Relaxed structures: P63/mmc V2GaC(0001) on P63/m Si3N4(0001)

7 cells of V2GaC(0001) on 1 of Si3N4(0001), with [5-4-10] along [11-20]; the film is strained by −1.4% and −1.4% in the plane and +1.1% along its normal. The learned potential PET-MAD placed the film on the substrate, for up to three pairs of terminations. DFT then relaxed up to 6 Å on each side of the interface, with the rest of the substrate held and the rest of the film rigid, and the same atoms of each slab alone.

The interface (14 C, 14 Ga, 52 N, 39 Si and 28 V atoms), relaxed in r2SCAN+rVV10:
147
Lattice="7.5971 0 0 -3.7985 6.5793 0 0 0 44.8" pbc="T T F"
N -0.004 4.39 7.271
N 5.223 0.261 7.465
N 1.411 1.934 7.471
N 4.756 4.396 7.468
Si 0.042 2.711 7.738
Si -1.481 5.187 7.74
Si 1.431 5.266 7.735
Si 5.189 1.178 8.869
Si 2.226 1.498 8.871
N 3.799 2.194 8.927
Si 3.978 3.906 8.872
N -1.04 2.274 8.967
N 2.345 4.546 8.969
N -1.315 6.343 8.97
N 5.251 0.237 10.39
N 1.377 1.915 10.39
Si -0.185 2.654 10.442
N -0.002 4.386 10.388
N 4.764 4.431 10.391
Si 1.59 5.095 10.444
Si -1.41 5.412 10.444
Si 5.178 1.157 11.853
Si 2.211 1.518 11.853
N -1.023 2.185 11.867
N 3.799 2.193 11.857
Si 4.006 3.905 11.853
N 2.416 4.599 11.867
N -1.394 6.373 11.868
N 5.205 0.201 13.309
N 1.37 1.972 13.309
Si -0.215 2.672 13.309
N 0 4.386 13.309
N 4.821 4.407 13.309
Si 1.592 5.057 13.309
Si -1.377 5.43 13.309
Si 5.176 1.149 14.76
Si 2.206 1.522 14.76
N -1.022 2.172 14.76
N 3.799 2.193 14.76
Si 4.014 3.907 14.76
N 2.428 4.608 14.76
N -1.406 6.378 14.76
N 5.205 0.201 16.212
N 1.37 1.972 16.212
Si -0.215 2.672 16.212
N 0 4.386 16.212
N 4.821 4.407 16.212
Si 1.592 5.057 16.212
Si -1.377 5.43 16.212
Si 5.176 1.149 17.663
Si 2.206 1.522 17.663
N -1.022 2.172 17.663
N 3.799 2.193 17.663
Si 4.014 3.907 17.663
N 2.428 4.608 17.663
N -1.406 6.378 17.663
N 5.205 0.201 19.114
N 1.37 1.972 19.114
Si -0.215 2.672 19.114
N 0 4.386 19.114
N 4.821 4.407 19.114
Si 1.592 5.057 19.114
Si -1.377 5.43 19.114
Si 5.172 1.149 20.574
Si 2.207 1.526 20.574
N -1.016 2.162 20.559
N 3.798 2.193 20.573
Si 4.016 3.905 20.574
N 2.434 4.62 20.56
N -1.419 6.378 20.559
N 5.166 0.209 22.034
N 1.395 2.001 22.033
Si -0.202 2.664 21.997
N 0 4.386 22.029
N 4.833 4.371 22.033
Si 1.593 5.074 21.997
Si -1.391 5.423 21.997
N -1.005 2.102 23.424
N 2.481 4.661 23.424
N -1.475 6.398 23.424
Si 5.156 1.135 23.523
Si 2.201 1.546 23.522
N 3.797 2.194 23.532
Si 4.037 3.901 23.522
N 0.002 4.387 24.796
Si -0.229 2.658 24.855
Si 1.613 5.055 24.856
Si -1.382 5.449 24.855
N 5.043 0.215 25.003
N 1.458 2.103 25
N 4.892 4.264 25
V 3.271 0.585 26.695
V 5.462 2.527 26.694
V 2.676 3.455 26.695
V 0.62 1.524 26.811
V -2.782 5.281 26.812
V 2.172 6.344 26.815
V 0.003 4.384 26.9
C 3.8 2.191 27.776
C 1.654 0.272 27.887
C 6.539 1.29 27.887
C 1.102 3.121 27.894
C -1.64 4.062 27.892
C 3.213 5.009 27.888
C 0.546 5.967 27.895
V 4.876 0.973 28.965
V 2.206 1.87 28.966
V -0.547 2.808 29.012
V 4.32 3.731 28.965
V 1.641 4.697 29.012
V -1.089 5.647 29.012
V -3.796 6.577 29.012
Ga 3.265 0.635 31.098
Ga 0.561 1.561 31.097
Ga 5.418 2.502 31.098
Ga 2.725 3.434 31.098
Ga 0.003 4.384 31.104
Ga -2.719 5.312 31.097
Ga 2.169 6.277 31.097
V 4.885 0.938 33.195
V 2.172 1.878 33.195
V -0.541 2.818 33.195
V 4.343 3.758 33.195
V 1.629 4.698 33.195
V -1.084 5.638 33.195
V -3.797 6.577 33.195
C 1.629 0.311 34.317
C 6.513 1.251 34.317
C 3.8 2.191 34.317
C 1.086 3.131 34.317
C -1.627 4.071 34.317
C 3.257 5.011 34.317
C 0.544 5.951 34.317
V 3.257 0.627 35.433
V 0.544 1.567 35.433
V 5.428 2.507 35.433
V 2.715 3.446 35.433
V 0.001 4.386 35.433
V -2.712 5.326 35.433
V 2.172 6.266 35.433
Ga 0.005 0.003 37.539
Ga 4.889 0.943 37.539
Ga 2.176 1.883 37.539
Ga -0.537 2.823 37.539
Ga 4.347 3.763 37.539
Ga 1.633 4.702 37.539
Ga -1.08 5.642 37.539

The slab of P63/m Si3N4(0001) alone (52 N and 39 Si atoms), relaxed in r2SCAN+rVV10:
91
Lattice="7.5971 0 0 -3.7985 6.5793 0 0 0 32" pbc="T T F"
N -0.004 4.39 7.06
N 5.223 0.261 7.253
N 1.411 1.934 7.26
N 4.756 4.396 7.257
Si 0.042 2.711 7.526
Si -1.481 5.187 7.529
Si 1.431 5.266 7.524
Si 5.189 1.178 8.658
Si 2.226 1.498 8.659
N 3.799 2.194 8.716
Si 3.978 3.906 8.661
N -1.04 2.274 8.756
N 2.345 4.546 8.757
N -1.315 6.343 8.758
N 5.251 0.237 10.179
N 1.377 1.915 10.179
Si -0.185 2.654 10.23
N -0.002 4.386 10.177
N 4.764 4.431 10.18
Si 1.59 5.095 10.232
Si -1.41 5.412 10.233
Si 5.178 1.157 11.642
Si 2.211 1.518 11.642
N 3.799 2.193 11.646
Si 4.006 3.905 11.642
N -1.023 2.185 11.656
N 2.416 4.599 11.655
N -1.394 6.373 11.656
N 5.205 0.201 13.098
N 1.37 1.972 13.098
Si -0.215 2.672 13.098
N 0 4.386 13.098
N 4.821 4.407 13.098
Si 1.592 5.057 13.098
Si -1.377 5.43 13.098
Si 5.176 1.149 14.549
Si 2.206 1.522 14.549
N -1.022 2.172 14.549
N 3.799 2.193 14.549
Si 4.014 3.907 14.549
N 2.428 4.608 14.549
N -1.406 6.378 14.549
N 5.205 0.201 16
N 1.37 1.972 16
Si -0.215 2.672 16
N 0 4.386 16
N 4.821 4.407 16
Si 1.592 5.057 16
Si -1.377 5.43 16
Si 5.176 1.149 17.452
Si 2.206 1.522 17.452
N -1.022 2.172 17.452
N 3.799 2.193 17.452
Si 4.014 3.907 17.452
N 2.428 4.608 17.452
N -1.406 6.378 17.452
N 5.205 0.201 18.903
N 1.37 1.972 18.903
Si -0.215 2.672 18.903
N 0 4.386 18.903
N 4.821 4.407 18.903
Si 1.592 5.057 18.903
Si -1.377 5.43 18.903
N -1.021 2.183 20.35
N 2.419 4.603 20.349
N -1.397 6.372 20.35
Si 5.178 1.155 20.366
Si 2.21 1.518 20.365
N 3.799 2.193 20.356
Si 4.009 3.906 20.365
N 5.245 0.235 21.827
N 1.38 1.92 21.827
Si -0.183 2.656 21.779
N 0.001 4.386 21.828
N 4.772 4.424 21.827
Si 1.591 5.092 21.779
Si -1.405 5.41 21.779
Si 5.193 1.176 23.349
Si 2.222 1.495 23.348
N 3.8 2.193 23.302
N -1.029 2.26 23.253
Si 3.984 3.908 23.348
N 2.356 4.558 23.253
N -1.325 6.34 23.253
Si 0.031 2.707 24.5
Si -1.467 5.199 24.5
Si 1.44 5.251 24.501
N 5.223 0.251 24.752
N 1.406 1.931 24.752
N 4.77 4.396 24.751
N 0.001 4.386 24.965

The strained slab of P63/mmc V2GaC(0001) alone (14 C, 14 Ga and 28 V atoms), relaxed in r2SCAN+rVV10:
56
Lattice="7.5971 0 0 -3.7985 6.5793 0 0 0 24" pbc="T T F"
V 3.256 0.626 6.643
V 0.543 1.566 6.643
V 5.427 2.506 6.643
V 2.714 3.446 6.643
V 0.001 4.386 6.643
V -2.713 5.326 6.643
V 2.172 6.266 6.643
C 1.63 0.312 7.687
C 6.514 1.252 7.687
C 3.8 2.191 7.687
C 1.087 3.131 7.687
C -1.626 4.071 7.687
C 3.258 5.011 7.687
C 0.545 5.951 7.687
V 4.887 0.937 8.829
V 2.173 1.877 8.829
V -0.54 2.817 8.829
V 4.344 3.756 8.829
V 1.631 4.696 8.829
V -1.082 5.636 8.829
V -3.796 6.576 8.829
Ga 3.259 0.622 10.942
Ga 0.546 1.562 10.942
Ga 5.43 2.502 10.942
Ga 2.716 3.442 10.942
Ga 0.003 4.381 10.942
Ga -2.71 5.322 10.942
Ga 2.174 6.261 10.942
V 4.887 0.934 13.034
V 2.173 1.874 13.034
V -0.54 2.814 13.034
V 4.344 3.754 13.034
V 1.631 4.694 13.034
V -1.082 5.633 13.034
V -3.796 6.573 13.034
C 1.631 0.307 14.156
C 6.514 1.247 14.156
C 3.801 2.187 14.156
C 1.088 3.127 14.156
C -1.625 4.067 14.156
C 3.258 5.007 14.156
C 0.545 5.947 14.156
V 3.259 0.623 15.272
V 0.546 1.563 15.272
V 5.429 2.503 15.272
V 2.716 3.442 15.272
V 0.003 4.382 15.272
V -2.71 5.322 15.272
V 2.174 6.262 15.272
Ga 4.891 0.939 17.378
Ga 2.177 1.879 17.378
Ga -0.536 2.819 17.378
Ga 4.348 3.759 17.378
Ga 1.635 4.699 17.378
Ga -1.079 5.638 17.378
Ga -3.792 6.578 17.378
